Relaxed structures: P41212 Ti5Si4(100) on P42/mnm TiO2(110)

1 cell of Ti5Si4(100) on 4 of TiO2(110), with [010] along [1-10]; the film is strained by −2.6% and −2.9% in the plane and +1.7% along its normal. The learned potential PET-MAD placed the film on the substrate, for up to three pairs of terminations. DFT then relaxed up to 6 Å on each side of the interface, with the rest of the substrate held and the rest of the film rigid, and the same atoms of each slab alone.

The strained slab of P41212 Ti5Si4(100) alone (32 Si and 40 Ti atoms), relaxed in r2SCAN+rVV10:
72
Lattice="0 6.4877 0 -11.8296 0 0 0 0 25.92" pbc="T T F"
Si -9.748 0.931 6.435
Ti -7.579 2.174 6.798
Ti -1.03 4.381 6.847
Si -3.475 4.901 7.11
Ti -8.551 5.282 7.119
Ti -2.472 0.799 7.23
Si -4.997 1.89 7.61
Ti -10.358 3.033 7.733
Ti -5.867 4.231 7.935
Ti -11.515 0.017 8.098
Si -6.637 0.202 8.059
Si -0.956 2.425 8.322
Si -8.093 3.406 8.852
Si -1.984 5.407 8.894
Ti -8.876 0.99 9.059
Ti -4.341 6.37 9.099
Ti -3.338 3.122 9.219
Si -9.851 4.985 9.303
Si -11.054 1.903 9.928
Ti -6.28 2.118 10.147
Ti -7.426 5.437 10.143
Ti -1.507 0.899 10.252
Ti -0.368 4.174 10.341
Si -5.164 4.446 10.507
Si -3.911 1.234 11.134
Ti -10.303 6.424 11.228
Ti -9.223 3.133 11.268
Ti -2.965 5.292 11.405
Si -7.922 0.823 11.634
Si -2.222 2.856 11.599
Si -6.84 4.075 12.194
Si -0.754 6.12 12.268
Ti -11.82 2.05 12.448
Ti -4.484 3.181 12.604
Ti -5.526 6.384 12.569
Si -10.888 4.497 12.663
Si -9.627 1.199 13.307
Ti -2.579 0.938 13.583
Ti -1.43 4.106 13.583
Ti -7.363 2.201 13.651
Ti -8.482 5.377 13.651
Si -3.7 5.117 13.925
Si -4.962 1.803 14.53
Ti -10.423 3.126 14.628
Ti -11.46 6.411 14.649
Ti -5.901 4.256 14.736
Si -6.66 0.185 14.941
Si -0.955 2.214 15.057
Si -8.13 3.484 15.584
Si -2.031 5.518 15.6
Ti -8.872 1.036 15.807
Ti -3.326 3.175 15.95
Si -9.822 5.095 16.049
Ti -4.393 6.386 16.014
Si -11.097 1.793 16.699
Ti -6.288 2.105 16.787
Ti -0.4 4.135 16.95
Ti -7.442 5.469 16.986
Ti -1.532 0.877 17.145
Si -5.183 4.381 17.247
Ti -9.335 3.198 17.819
Si -3.965 1.337 17.997
Ti -10.207 6.384 18.096
Ti -3.046 5.338 18.217
Si -7.946 1.069 18.416
Si -2.195 2.996 18.459
Si -6.941 3.768 18.867
Ti -5.687 6.199 18.957
Si -0.686 5.935 19.081
Ti -11.787 1.99 19.173
Ti -4.549 3.311 19.391
Si -10.884 4.319 19.419

The interface (96 O, 32 Si and 88 Ti atoms), relaxed in r2SCAN+rVV10:
216
Lattice="0 6.4877 0 -11.8296 0 0 0 0 46.08" pbc="T T F"
O -11.819 6.484 6.75
O -8.862 6.484 6.75
O -5.905 6.484 6.75
O -2.947 6.484 6.75
Ti -10.333 0.003 7.812
Ti -7.375 0.003 7.812
Ti -4.418 0.003 7.812
Ti -1.461 0.003 7.812
O -10.346 2.026 7.878
O -7.389 2.026 7.878
O -4.431 2.026 7.878
O -1.474 2.026 7.878
O -10.345 4.46 7.883
O -7.387 4.46 7.883
O -4.43 4.46 7.883
O -1.473 4.46 7.883
Ti -11.826 3.245 8.205
Ti -8.869 3.245 8.205
Ti -5.911 3.245 8.205
Ti -2.954 3.245 8.205
O -8.872 0.003 9.288
O -5.915 0.003 9.288
O -2.957 0.003 9.288
O 0 0.003 9.288
O -8.872 3.242 10.002
O -5.915 3.242 10.002
O -2.957 3.242 10.002
O 0 3.242 10.002
Ti -11.818 6.487 11.14
Ti -8.861 6.487 11.14
Ti -5.903 6.487 11.14
Ti -2.946 6.487 11.14
O -10.351 1.298 11.249
O -7.394 1.298 11.249
O -4.436 1.298 11.249
O -1.479 1.298 11.249
O -10.352 5.187 11.249
O -7.394 5.187 11.249
O -4.437 5.187 11.249
O -1.48 5.187 11.249
Ti -10.351 3.243 11.361
Ti -7.394 3.243 11.361
Ti -4.437 3.243 11.361
Ti -1.479 3.243 11.361
O -8.872 3.244 12.537
O -5.915 3.244 12.537
O -2.957 3.244 12.537
O 0 3.244 12.537
O -8.872 0 13.241
O -5.915 0 13.241
O -2.957 0 13.241
O 0 0 13.241
Ti -10.351 0 14.511
Ti -7.394 0 14.511
Ti -4.436 0 14.511
Ti -1.479 0 14.511
O -10.351 1.974 14.511
O -7.394 1.974 14.511
O -4.436 1.974 14.511
O -1.479 1.974 14.511
Ti -8.872 3.244 14.511
Ti -5.915 3.244 14.511
Ti -2.957 3.244 14.511
Ti 0 3.244 14.511
O -10.351 4.514 14.511
O -7.394 4.514 14.511
O -4.436 4.514 14.511
O -1.479 4.514 14.511
O -8.872 0 15.78
O -5.915 0 15.78
O -2.957 0 15.78
O 0 0 15.78
O -8.872 3.244 16.484
O -5.915 3.244 16.484
O -2.957 3.244 16.484
O 0 3.244 16.484
Ti -8.872 0 17.754
Ti -5.915 0 17.754
Ti -2.957 0 17.754
Ti 0 0 17.754
O -10.351 1.27 17.754
O -7.394 1.27 17.754
O -4.436 1.27 17.754
O -1.479 1.27 17.754
Ti -10.351 3.244 17.754
Ti -7.394 3.244 17.754
Ti -4.436 3.244 17.754
Ti -1.479 3.244 17.754
O -10.351 5.218 17.754
O -7.394 5.218 17.754
O -4.436 5.218 17.754
O -1.479 5.218 17.754
O -8.872 3.244 19.024
O -5.915 3.244 19.024
O -2.957 3.244 19.024
O 0 3.244 19.024
O -8.872 0 19.728
O -5.915 0 19.728
O -2.957 0 19.728
O 0 0 19.728
Ti -7.414 0.008 20.885
Ti -8.868 3.249 20.942
Ti -4.376 6.487 20.947
Ti -10.407 0.008 20.986
O -10.351 1.972 21.041
O -7.408 1.966 20.954
O -4.423 1.975 21.023
O -1.471 1.968 20.986
Ti -5.925 3.232 20.955
Ti -2.936 3.237 20.969
Ti -0.009 3.25 20.983
O -10.355 4.511 21.041
O -7.384 4.519 21.005
O -1.472 4.527 21.01
Ti -1.459 0.004 21.07
O -4.444 4.521 21.079
O -2.958 0.048 22.328
O -5.957 0.078 22.29
O -8.865 6.463 22.252
O -11.802 6.486 22.362
O -6.009 3.106 22.96
O -8.814 3.214 22.978
O -2.824 3.209 22.992
O -0.064 3.197 23.032
Ti -4.396 3.308 23.943
Ti -10.372 3.072 24.032
O -4.464 5.205 24.077
Ti -8.822 6.173 24.061
Ti -5.916 6.473 24.069
Ti -7.407 3.114 24.298
Ti -2.939 6.476 24.278
O -10.201 1.169 24.379
O -7.31 5.099 24.376
Ti -0.017 6.459 24.363
O -7.537 1.143 24.527
O -4.526 1.284 24.469
O -1.479 1.262 24.455
Ti -1.518 3.208 24.515
O -10.348 5.076 24.501
O -1.468 5.202 24.468
O -3.198 3.222 25.538
O -5.761 3.356 25.493
O -11.627 3.196 25.643
O -8.923 3.206 25.557
Ti -9.167 1.246 26.276
Ti -4.583 1.915 26.521
Ti -10.199 4.516 26.577
Si -5.42 4.388 26.86
Si -3.785 6.071 26.865
Si -11.556 0.377 27.075
Si -0.502 3.012 27.285
Ti -2.869 3.866 27.454
Si -6.903 1.204 27.589
Ti -7.575 5.335 27.679
Ti -2.071 0.953 28.1
Si -8.592 2.749 28.155
Si -9.739 6.294 28.527
Ti -6.205 3.188 28.907
Ti -0.166 5.082 28.854
Ti -5.082 0.062 29.114
Ti -10.91 2.009 29.152
Si -3.881 2.321 29.202
Si -2.59 5.418 29.728
Ti -9.024 4.287 29.909
Ti -7.906 0.945 30.101
Ti -1.649 3.034 30.096
Si -0.905 0.578 30.314
Si -6.639 5.068 30.375
Si -5.512 1.905 30.938
Si -11.285 3.926 30.963
Ti -10.497 6.346 31.14
Ti -3.186 0.934 31.239
Ti -4.222 4.202 31.275
Si -9.568 2.343 31.418
Si -8.315 5.474 32.01
Ti -0.118 1.893 32.286
Ti -1.267 5.212 32.286
Ti -7.171 3.163 32.354
Ti -6.051 6.475 32.354
Si -2.389 2.903 32.628
Ti -9.087 0.925 33.328
Si -3.673 6.1 33.273
Ti -10.143 4.198 33.366
Ti -4.598 2.052 33.483
Si -11.453 0.021 33.745
Si -5.348 4.475 33.672
Si -6.824 1.243 34.323
Si -0.694 3.278 34.293
Ti -7.571 5.306 34.518
Ti -2.006 0.969 34.634
Ti -3.069 4.162 34.696
Si -8.506 2.874 34.772
Si -9.767 6.139 35.426
Ti -4.979 6.41 35.565
Ti -6.115 3.199 35.664
Ti -10.881 1.981 35.781
Ti -0.203 5.145 35.772
Si -3.836 2.192 35.993
Si -2.619 5.602 36.609
Ti -7.96 0.983 36.689
Ti -1.654 3.107 36.841
Ti -8.947 4.217 36.792
Si -6.597 5.182 37.007
Si -0.876 0.693 37.062
Si -5.558 1.68 37.614
Si -11.242 3.886 37.837
Ti -4.274 4.077 37.785
Ti -10.485 6.349 37.981
Ti -3.151 1.048 38.194
Si -9.605 2.216 38.322
Ti -7.056 3.345 38.694
Ti -1.324 5.278 38.78
Si -8.095 5.722 38.789
Ti -0.346 1.892 39.122
Ti -5.64 6.178 39.066
Si -2.521 3.152 39.43

The strained slab of P41212 Ti5Si4(100) alone (32 Si and 40 Ti atoms), relaxed in r2SCAN+rVV10:
72
Lattice="0 6.4877 0 -11.8296 0 0 0 0 25.92" pbc="T T F"
Ti -9.172 0.806 6.492
Si -3.653 6.261 6.48
Ti -4.614 2.095 6.714
Si -5.275 4.671 6.793
Si -11.554 0.325 7.032
Ti -10.319 4.37 6.956
Si -6.817 1.134 7.42
Si -0.723 2.996 7.493
Ti -7.638 5.279 7.692
Ti -2.964 4.168 7.764
Si -8.574 2.769 7.894
Ti -2.104 0.883 8.07
Si -9.789 6.211 8.646
Ti -6.134 3.236 8.751
Ti -0.2 5.103 8.928
Ti -5.014 6.443 8.953
Ti -10.881 1.987 9.12
Si -3.884 2.292 9.191
Si -2.608 5.476 9.84
Ti -7.935 0.944 9.944
Ti -9.012 4.204 9.871
Ti -1.653 3.049 10.102
Si -0.912 0.601 10.323
Si -6.646 5.068 10.32
Si -5.567 1.876 10.847
Si -11.271 3.91 10.978
Ti -10.511 6.335 11.163
Ti -3.205 0.964 11.259
Ti -4.248 4.171 11.252
Si -9.555 2.304 11.387
Si -8.321 5.465 11.994
Ti -0.124 1.885 12.27
Ti -7.176 3.155 12.338
Ti -1.273 5.204 12.27
Ti -6.057 6.467 12.338
Si -2.394 2.895 12.612
Ti -9.093 0.917 13.313
Si -3.678 6.091 13.257
Ti -10.149 4.189 13.35
Ti -4.604 2.044 13.467
Si -11.458 0.013 13.729
Si -5.353 4.466 13.656
Si -6.83 1.235 14.308
Si -0.7 3.27 14.278
Ti -7.577 5.298 14.502
Ti -2.012 0.961 14.618
Ti -3.075 4.154 14.68
Si -8.512 2.866 14.757
Si -9.773 6.13 15.41
Ti -4.985 6.401 15.549
Ti -6.121 3.19 15.648
Ti -10.887 1.973 15.765
Ti -0.209 5.137 15.756
Si -3.841 2.184 15.977
Si -2.625 5.594 16.594
Ti -7.965 0.974 16.673
Ti -1.659 3.099 16.826
Ti -8.953 4.208 16.776
Si -0.882 0.684 17.047
Si -6.602 5.174 16.992
Si -5.564 1.672 17.598
Si -11.248 3.878 17.821
Ti -4.28 4.068 17.77
Ti -10.491 6.341 17.965
Ti -3.157 1.039 18.179
Si -9.611 2.208 18.306
Ti -7.062 3.337 18.678
Ti -1.33 5.269 18.764
Si -8.101 5.713 18.773
Ti -5.645 6.169 19.05
Ti -0.352 1.883 19.107
Si -2.527 3.143 19.414

The interface (96 O, 32 Si and 88 Ti atoms), relaxed in r2SCAN+rVV10:
216
Lattice="0 6.4877 0 -11.8296 0 0 0 0 48" pbc="T T F"
O -11.819 6.484 7.191
O -8.862 6.484 7.191
O -5.905 6.484 7.191
O -2.947 6.484 7.191
Ti -10.333 0.003 8.253
Ti -7.375 0.003 8.253
Ti -4.418 0.003 8.253
Ti -1.461 0.003 8.253
O -10.346 2.026 8.319
O -7.389 2.026 8.319
O -4.431 2.026 8.319
O -1.474 2.026 8.319
O -10.345 4.46 8.325
O -7.387 4.46 8.325
O -4.43 4.46 8.325
O -1.473 4.46 8.325
Ti -11.826 3.245 8.646
Ti -8.869 3.245 8.646
Ti -5.911 3.245 8.646
Ti -2.954 3.245 8.646
O -8.872 0.003 9.729
O -5.915 0.003 9.729
O -2.957 0.003 9.729
O 0 0.003 9.729
O -8.872 3.242 10.443
O -5.915 3.242 10.443
O -2.957 3.242 10.443
O 0 3.242 10.443
Ti -11.818 6.487 11.581
Ti -8.861 6.487 11.581
Ti -5.903 6.487 11.581
Ti -2.946 6.487 11.581
O -10.351 1.298 11.69
O -7.394 1.298 11.69
O -4.436 1.298 11.69
O -1.479 1.298 11.69
O -10.352 5.187 11.69
O -7.394 5.187 11.69
O -4.437 5.187 11.69
O -1.48 5.187 11.69
Ti -10.351 3.243 11.802
Ti -7.394 3.243 11.802
Ti -4.437 3.243 11.802
Ti -1.479 3.243 11.802
O -8.872 3.244 12.978
O -5.915 3.244 12.978
O -2.957 3.244 12.978
O 0 3.244 12.978
O -8.872 0 13.682
O -5.915 0 13.682
O -2.957 0 13.682
O 0 0 13.682
Ti -10.351 0 14.951
Ti -7.394 0 14.951
Ti -4.436 0 14.951
Ti -1.479 0 14.951
O -10.351 1.974 14.951
O -7.394 1.974 14.951
O -4.436 1.974 14.951
O -1.479 1.974 14.951
Ti -8.872 3.244 14.951
Ti -5.915 3.244 14.951
Ti -2.957 3.244 14.951
Ti 0 3.244 14.951
O -10.351 4.514 14.951
O -7.394 4.514 14.951
O -4.436 4.514 14.951
O -1.479 4.514 14.951
O -8.872 0 16.221
O -5.915 0 16.221
O -2.957 0 16.221
O 0 0 16.221
O -8.872 3.244 16.925
O -5.915 3.244 16.925
O -2.957 3.244 16.925
O 0 3.244 16.925
Ti -8.872 0 18.195
Ti -5.915 0 18.195
Ti -2.957 0 18.195
Ti 0 0 18.195
O -10.351 1.27 18.195
O -7.394 1.27 18.195
O -4.436 1.27 18.195
O -1.479 1.27 18.195
Ti -10.351 3.244 18.195
Ti -7.394 3.244 18.195
Ti -4.436 3.244 18.195
Ti -1.479 3.244 18.195
O -10.351 5.218 18.195
O -7.394 5.218 18.195
O -4.436 5.218 18.195
O -1.479 5.218 18.195
O -8.872 3.244 19.465
O -5.915 3.244 19.465
O -2.957 3.244 19.465
O 0 3.244 19.465
O -8.872 0 20.169
O -5.915 0 20.169
O -2.957 0 20.169
O 0 0 20.169
Ti -10.322 0.001 21.352
Ti -7.369 0.005 21.449
Ti -4.475 0.003 21.393
O -10.367 1.967 21.445
Ti -11.817 3.245 21.413
Ti -8.888 3.25 21.448
Ti -5.914 3.248 21.396
Ti -2.953 3.248 21.406
O -10.368 4.523 21.427
O -4.418 4.52 21.444
Ti -1.488 6.486 21.359
O -7.399 1.973 21.483
O -4.413 1.974 21.457
O -1.479 1.96 21.491
O -7.395 4.523 21.478
O -1.477 4.528 21.469
O -5.864 0.014 22.688
O -8.934 6.478 22.707
O -11.824 6.474 22.764
O -2.965 6.466 22.777
O -5.848 3.273 23.426
O -11.777 3.279 23.48
O -8.986 3.272 23.463
O -2.928 3.29 23.523
Ti -8.852 0.019 24.55
O -7.421 1.32 24.471
Ti -7.452 3.251 24.527
O -7.412 5.203 24.527
Ti -11.794 0.011 24.557
Ti -5.956 0.01 24.631
Ti -4.397 3.303 24.604
Ti -2.908 6.473 24.575
Ti -1.266 3.257 24.683
O -1.486 1.272 24.83
O -10.346 1.258 24.896
O -4.376 1.286 24.945
O -1.472 5.241 24.914
Ti -10.296 3.259 25
O -10.325 5.267 24.961
O -4.502 5.251 24.991
O -0.004 3.239 26.001
O -6.029 3.149 26.077
O -8.688 3.221 26.055
O -3.449 3.384 26.317
Si -6.808 0.172 26.997
Ti -4.59 1.675 26.971
Ti -5.231 4.662 27.154
Ti -7.507 2.552 27.609
Si -1.983 1.277 28.019
Ti -2.865 3.621 28.15
Ti -8.664 5.999 28.44
Si -3.578 6.15 28.36
Si -9.817 1.929 28.604
Si -10.896 4.624 29.039
Si -5.143 2.806 29.115
Ti -5.869 0.415 29.333
Si -6.87 4.418 29.396
Ti -1.264 5.766 29.369
Ti -0.412 2.489 29.599
Si -8.061 1.405 30.106
Ti -4.468 4.835 30.372
Ti -10.332 0.251 30.457
Ti -3.326 1.543 30.45
Ti -9.203 3.625 30.625
Si -2.191 3.882 30.735
Si -0.907 0.617 31.401
Ti -7.314 5.847 31.396
Ti -6.22 2.546 31.548
Ti -11.793 4.68 31.655
Si -4.93 0.206 31.892
Si -11.038 2.233 31.86
Si -3.851 3.492 32.411
Si -9.57 5.535 32.508
Ti -8.805 1.47 32.693
Ti -1.492 2.585 32.815
Ti -2.539 5.784 32.797
Si -7.88 3.904 32.899
Si -6.618 0.607 33.544
Ti -11.4 0.345 33.819
Ti -10.251 3.514 33.819
Ti -4.354 1.608 33.888
Ti -5.474 4.784 33.888
Si -0.692 4.524 34.161
Si -1.976 1.233 34.806
Ti -7.39 2.546 34.862
Ti -8.447 5.819 34.9
Ti -2.901 3.673 35.016
Si -3.661 6.084 35.203
Si -9.752 1.633 35.279
Si -5.12 2.899 35.848
Si -10.84 4.901 35.818
Ti -5.865 0.456 36.068
Ti -0.321 2.587 36.167
Ti -1.384 5.77 36.236
Si -6.81 4.514 36.302
Si -8.078 1.233 36.957
Ti -3.28 1.515 37.057
Ti -10.347 0.262 37.306
Ti -9.216 3.578 37.263
Ti -4.439 4.894 37.283
Si -2.181 3.787 37.543
Ti -6.329 2.654 38.096
Si -0.945 0.702 38.175
Ti -7.168 5.811 38.346
Ti -11.791 4.708 38.371
Si -11.022 2.292 38.578
Si -4.934 0.508 38.699
Si -3.909 3.169 39.14
Ti -2.57 5.617 39.333
Si -9.497 5.473 39.351
Ti -8.763 1.438 39.481
Ti -1.478 2.669 39.737
Si -7.928 3.776 39.771
Ti -11.377 0.383 40.296
Ti -10.453 3.465 40.626
Si -0.774 4.765 40.941

The strained slab of P41212 Ti5Si4(100) alone (32 Si and 40 Ti atoms), relaxed in r2SCAN+rVV10:
72
Lattice="0 6.4877 0 -11.8296 0 0 0 0 28" pbc="T T F"
Si -6.705 0.354 6.835
Ti -4.562 1.652 7.218
Ti -5.465 4.746 7.539
Si -2.026 1.378 8.083
Ti -7.383 2.44 8.082
Ti -2.853 3.7 8.351
Ti -8.501 6.063 8.509
Si -3.592 6.165 8.489
Si -9.807 1.996 8.704
Si -10.885 4.627 9.163
Si -5.103 2.86 9.252
Ti -5.893 0.447 9.454
Ti -1.263 5.822 9.466
Si -6.887 4.441 9.649
Ti -0.424 2.482 9.735
Si -8.1 1.38 10.314
Ti -4.457 4.883 10.536
Ti -10.348 0.253 10.561
Ti -3.308 1.568 10.578
Ti -9.2 3.641 10.785
Si -2.186 3.919 10.878
Si -0.914 0.629 11.536
Ti -7.314 5.873 11.599
Ti -6.233 2.571 11.666
Ti -11.795 4.693 11.787
Si -4.936 0.256 12.03
Si -11.044 2.244 11.999
Si -3.853 3.517 12.564
Si -9.587 5.557 12.649
Ti -8.82 1.486 12.852
Ti -1.496 2.604 12.956
Si -7.886 3.926 13.049
Ti -2.546 5.815 12.952
Si -6.625 0.628 13.693
Ti -11.406 0.367 13.969
Ti -4.361 1.63 14.037
Ti -10.258 3.536 13.968
Ti -5.481 4.806 14.037
Si -0.698 4.546 14.31
Si -1.982 1.254 14.955
Ti -7.397 2.568 15.011
Ti -8.453 5.84 15.049
Ti -2.908 3.695 15.165
Si -9.759 1.655 15.428
Si -3.668 6.105 15.352
Si -5.126 2.921 15.997
Si -10.847 4.922 15.967
Ti -5.872 0.478 16.217
Ti -0.328 2.609 16.317
Ti -1.391 5.791 16.386
Si -6.817 4.536 16.451
Si -8.085 1.254 17.106
Ti -3.287 1.536 17.207
Ti -9.222 3.599 17.412
Ti -4.446 4.915 17.432
Ti -10.354 0.284 17.455
Si -2.188 3.809 17.692
Ti -6.335 2.676 18.245
Si -0.952 0.723 18.324
Ti -11.798 4.73 18.521
Ti -7.175 5.833 18.495
Si -11.028 2.314 18.727
Si -4.941 0.53 18.848
Si -3.916 3.19 19.29
Si -9.504 5.494 19.501
Ti -2.577 5.638 19.482
Ti -8.77 1.46 19.631
Ti -1.484 2.69 19.887
Si -7.935 3.798 19.921
Ti -11.384 0.404 20.445
Ti -10.46 3.486 20.775
Si -0.781 4.787 21.09
